Relaxed surfaces of ZnGa4Si3Pt4 (P-43m)

Miller indices refer to the conventional cell with roughly a = 5.8 Å. A slab's termination, or an adsorbate's site, needn't be the most stable one. Unless it was free, the lattice is the bulk crystal's, which may come from another functional.

A (111) slab (12 Ga, 12 Pt, 9 Si and 3 Zn atoms), relaxed in r2SCAN with the first 12 atoms held:
36
Lattice="8.2681 0 0 4.134 7.1603 0 0 0 22.6586" pbc="T T F"
Ga 0 0 10.485
Si 4.134 0 10.485
Si 2.067 3.58 10.485
Si 6.201 3.58 10.485
Pt 2.099 1.212 11.342
Pt 6.169 1.212 11.342
Pt 4.134 4.736 11.342
Pt 8.268 4.774 11.29
Zn 4.134 2.387 12.173
Ga 8.268 2.387 12.173
Ga 6.201 5.967 12.173
Ga 10.335 5.967 12.173
Ga 4.134 2.387 7.211
Si 8.268 2.381 7.366
Si 6.196 5.97 7.366
Si 10.34 5.97 7.366
Pt 0 0 7.911
Pt 6.231 3.597 8.013
Pt 10.305 3.597 8.013
Pt 8.268 7.126 8.013
Ga 2.062 1.191 8.786
Ga 6.206 1.191 8.786
Ga 4.134 4.779 8.786
Zn 8.268 4.774 8.797
Si 2.071 1.196 13.923
Si 6.197 1.196 13.923
Si 4.134 4.769 13.923
Ga 8.268 4.774 13.9
Pt 4.134 2.387 14.644
Pt 8.268 2.34 14.657
Pt 6.161 5.99 14.657
Pt 10.375 5.99 14.657
Ga 6.21 3.585 15.411
Ga 10.326 3.585 15.411
Ga 8.268 7.15 15.411
Zn 0 0 15.458

A (111) slab (12 Ga, 12 Pt, 9 Si and 3 Zn atoms), relaxed in r2SCAN with the first 20 atoms held:
36
Lattice="8.2681 0 0 4.134 7.1603 0 0 0 22.6586" pbc="T T F"
Ga 4.134 2.387 5.961
Si 8.268 2.381 6.116
Si 6.196 5.97 6.116
Si 10.34 5.97 6.116
Pt 0 0 6.661
Pt 6.231 3.597 6.763
Pt 10.305 3.597 6.763
Pt 8.268 7.126 6.763
Ga 2.062 1.191 7.536
Ga 6.206 1.191 7.536
Ga 4.134 4.779 7.536
Zn 8.268 4.774 7.547
Ga 0 0 9.235
Si 4.134 0 9.235
Si 2.067 3.58 9.235
Si 6.201 3.58 9.235
Pt 8.268 4.774 10.04
Pt 2.099 1.212 10.092
Pt 6.169 1.212 10.092
Pt 4.134 4.736 10.092
Zn 4.134 2.387 10.848
Ga 8.268 2.386 10.793
Ga 6.2 5.967 10.793
Ga 10.336 5.967 10.793
Si 2.07 1.195 12.649
Si 6.198 1.195 12.649
Si 4.134 4.77 12.649
Ga 8.268 4.774 12.613
Pt 8.268 2.345 13.311
Pt 4.134 2.387 13.334
Pt 6.165 5.988 13.311
Pt 10.372 5.988 13.311
Ga 6.207 3.584 14.028
Ga 10.329 3.584 14.028
Ga 8.268 7.153 14.028
Zn 0 0 14.085

A (111) slab (12 Ga, 12 Pt, 9 Si and 3 Zn atoms), relaxed in r2SCAN with the first 20 atoms held:
36
Lattice="8.2681 0 0 4.134 7.1603 0 0 0 22.6586" pbc="T T F"
Zn 0 0 5.951
Ga 6.21 3.585 5.998
Ga 10.326 3.585 5.998
Ga 8.268 7.15 5.998
Pt 8.268 2.34 6.751
Pt 4.134 2.387 6.765
Pt 6.161 5.99 6.751
Pt 10.375 5.99 6.751
Si 2.071 1.196 7.485
Si 6.197 1.196 7.485
Si 4.134 4.769 7.485
Ga 8.268 4.774 7.509
Zn 4.134 2.387 9.235
Ga 8.268 2.387 9.235
Ga 6.201 5.967 9.235
Ga 10.335 5.967 9.235
Pt 2.099 1.212 10.066
Pt 6.169 1.212 10.066
Pt 4.134 4.736 10.066
Pt 8.268 4.774 10.119
Ga 0 0 10.926
Si 4.134 0.003 10.888
Si 2.07 3.579 10.888
Si 6.198 3.579 10.888
Ga 2.059 1.189 12.619
Ga 6.209 1.189 12.619
Ga 4.134 4.783 12.619
Zn 8.268 4.774 12.607
Pt 6.231 3.598 13.368
Pt 10.305 3.598 13.368
Pt 8.268 7.125 13.368
Pt 0 0 13.5
Si 8.268 2.384 14.025
Si 6.198 5.969 14.025
Si 10.338 5.969 14.025
Ga 4.134 2.387 14.155

A (111) slab with H added as an adsorbate (12 Ga, 1 H, 12 Pt, 9 Si and 3 Zn atoms), relaxed in r2SCAN with the first 20 atoms held:
37
Lattice="8.2681 0 0 4.134 7.1603 0 0 0 22.6586" pbc="T T F"
Zn 0 0 5.951
Ga 6.21 3.585 5.998
Ga 10.326 3.585 5.998
Ga 8.268 7.15 5.998
Pt 8.268 2.34 6.751
Pt 4.134 2.387 6.765
Pt 6.161 5.99 6.751
Pt 10.375 5.99 6.751
Si 2.071 1.196 7.485
Si 6.197 1.196 7.485
Si 4.134 4.769 7.485
Ga 8.268 4.774 7.509
Zn 4.134 2.387 9.235
Ga 8.268 2.387 9.235
Ga 6.201 5.967 9.235
Ga 10.335 5.967 9.235
Pt 2.099 1.212 10.066
Pt 6.169 1.212 10.066
Pt 4.134 4.736 10.066
Pt 8.268 4.774 10.119
Si 6.201 3.583 10.837
Si 10.335 3.583 10.837
Si 8.268 7.159 10.847
Ga 4.134 7.16 10.892
Ga 2.033 1.206 12.643
Ga 6.235 1.206 12.643
Ga 4.134 4.795 12.596
Zn 8.268 4.753 12.631
Pt 6.211 3.613 13.312
Pt 10.325 3.613 13.312
Pt 8.268 7.132 13.324
Pt 4.134 7.151 13.461
Si 6.192 5.97 13.948
Si 10.344 5.97 13.948
Ga 4.134 2.4 14.077
Si 8.268 2.4 14.11
H 8.268 2.41 15.602

A (111) slab with H added as an adsorbate (12 Ga, 1 H, 12 Pt, 9 Si and 3 Zn atoms), relaxed in r2SCAN with the first 20 atoms held:
37
Lattice="8.2681 0 0 4.134 7.1603 0 0 0 22.6586" pbc="T T F"
Ga 4.134 2.387 5.961
Si 8.268 2.381 6.116
Si 6.196 5.97 6.116
Si 10.34 5.97 6.116
Pt 0 0 6.661
Pt 6.231 3.597 6.763
Pt 10.305 3.597 6.763
Pt 8.268 7.126 6.763
Ga 2.062 1.191 7.536
Ga 6.206 1.191 7.536
Ga 4.134 4.779 7.536
Zn 8.268 4.774 7.547
Ga 0 0 9.235
Si 4.134 0 9.235
Si 2.067 3.58 9.235
Si 6.201 3.58 9.235
Pt 8.268 4.774 10.04
Pt 2.099 1.212 10.092
Pt 6.169 1.212 10.092
Pt 4.134 4.736 10.092
Zn 4.132 2.388 10.831
Ga 8.27 2.388 10.768
Ga 6.203 5.966 10.801
Ga 10.335 5.965 10.768
Si 6.204 1.192 12.633
Ga 8.329 4.738 12.642
Si 2.084 1.229 12.695
Si 4.112 4.741 12.695
Pt 8.28 2.328 13.276
Pt 4.142 2.382 13.309
Pt 6.183 5.977 13.306
Pt 10.392 5.986 13.276
Ga 6.222 3.574 13.971
Ga 8.284 7.145 13.971
Zn 4.152 7.15 14.07
Ga 2.072 3.577 14.292
H 10.329 3.584 15.847

A (111) slab with CO added as an adsorbate (1 C, 12 Ga, 1 O, 12 Pt, 9 Si and 3 Zn atoms), relaxed in r2SCAN with the first 20 atoms held:
38
Lattice="8.2681 0 0 4.134 7.1603 0 0 0 22.6586" pbc="T T F"
Zn 0 0 5.951
Ga 6.21 3.585 5.998
Ga 10.326 3.585 5.998
Ga 8.268 7.15 5.998
Pt 8.268 2.34 6.751
Pt 4.134 2.387 6.765
Pt 6.161 5.99 6.751
Pt 10.375 5.99 6.751
Si 2.071 1.196 7.485
Si 6.197 1.196 7.485
Si 4.134 4.769 7.485
Ga 8.268 4.774 7.509
Zn 4.134 2.387 9.235
Ga 8.268 2.387 9.235
Ga 6.201 5.967 9.235
Ga 10.335 5.967 9.235
Pt 2.099 1.212 10.066
Pt 6.169 1.212 10.066
Pt 4.134 4.736 10.066
Pt 8.268 4.774 10.119
Ga 0.002 0.001 10.906
Si 4.129 0.004 10.863
Si 2.068 3.574 10.863
Si 6.201 3.58 10.879
Ga 2.052 1.184 12.607
Ga 6.204 1.196 12.616
Ga 4.138 4.775 12.616
Zn 8.26 4.769 12.615
Pt 6.229 3.596 13.392
Pt 10.302 3.579 13.356
Pt 8.251 7.132 13.357
Pt 0.001 0.001 13.488
Si 8.263 2.377 13.999
Si 6.19 5.968 13.999
Si 10.318 5.957 13.996
Ga 4.123 2.381 14.125
C 10.349 5.971 15.823
O 10.372 5.982 16.968

A (111) slab with CO added as an adsorbate (1 C, 12 Ga, 1 O, 12 Pt, 9 Si and 3 Zn atoms), relaxed in r2SCAN with the first 20 atoms held:
38
Lattice="8.2681 0 0 4.134 7.1603 0 0 0 22.6586" pbc="T T F"
Zn 0 0 5.951
Ga 6.21 3.585 5.998
Ga 10.326 3.585 5.998
Ga 8.268 7.15 5.998
Pt 8.268 2.34 6.751
Pt 4.134 2.387 6.765
Pt 6.161 5.99 6.751
Pt 10.375 5.99 6.751
Si 2.071 1.196 7.485
Si 6.197 1.196 7.485
Si 4.134 4.769 7.485
Ga 8.268 4.774 7.509
Zn 4.134 2.387 9.235
Ga 8.268 2.387 9.235
Ga 6.201 5.967 9.235
Ga 10.335 5.967 9.235
Pt 2.099 1.212 10.066
Pt 6.169 1.212 10.066
Pt 4.134 4.736 10.066
Pt 8.268 4.774 10.119
Si 6.199 3.579 10.698
Si 10.326 3.611 10.857
Si 8.29 7.137 10.857
Ga 12.37 7.142 10.929
Ga 1.997 1.153 12.565
Zn 7.838 4.525 12.644
Ga 6.164 1.383 12.696
Ga 4.28 4.647 12.696
Pt 10.207 3.593 13.283
Pt 8.215 7.043 13.283
Pt 12.355 7.133 13.489
Si 10.281 5.936 13.781
Si 8.296 2.327 14.106
Si 6.163 6.022 14.106
Ga 3.932 2.27 14.154
Pt 6.139 3.544 14.361
C 5.954 3.438 16.238
O 5.886 3.398 17.378

A (111) slab with CO added as an adsorbate (1 C, 12 Ga, 1 O, 12 Pt, 9 Si and 3 Zn atoms), relaxed in r2SCAN with the first 20 atoms held:
38
Lattice="8.2681 0 0 4.134 7.1603 0 0 0 22.6586" pbc="T T F"
Zn 0 0 5.951
Ga 6.21 3.585 5.998
Ga 10.326 3.585 5.998
Ga 8.268 7.15 5.998
Pt 8.268 2.34 6.751
Pt 4.134 2.387 6.765
Pt 6.161 5.99 6.751
Pt 10.375 5.99 6.751
Si 2.071 1.196 7.485
Si 6.197 1.196 7.485
Si 4.134 4.769 7.485
Ga 8.268 4.774 7.509
Zn 4.134 2.387 9.235
Ga 8.268 2.387 9.235
Ga 6.201 5.967 9.235
Ga 10.335 5.967 9.235
Pt 2.099 1.212 10.066
Pt 6.169 1.212 10.066
Pt 4.134 4.736 10.066
Pt 8.268 4.774 10.119
Si 2.083 3.581 10.908
Si 6.202 3.584 10.873
Si 8.257 7.149 10.891
Ga 4.145 7.152 10.919
Ga 6.201 1.148 12.573
Ga 2.061 1.236 12.637
Ga 4.124 4.735 12.625
Zn 8.385 4.671 12.613
Pt 6.267 3.582 13.357
Pt 8.275 7.073 13.369
Pt 4.153 7.133 13.501
Pt 2.11 3.584 13.647
Si 6.223 5.947 13.946
Si 8.174 2.3 14.132
Si 10.363 6.008 14.051
Ga 4.238 2.323 14.16
C 9.339 2.975 15.459
O 9.619 3.162 16.579
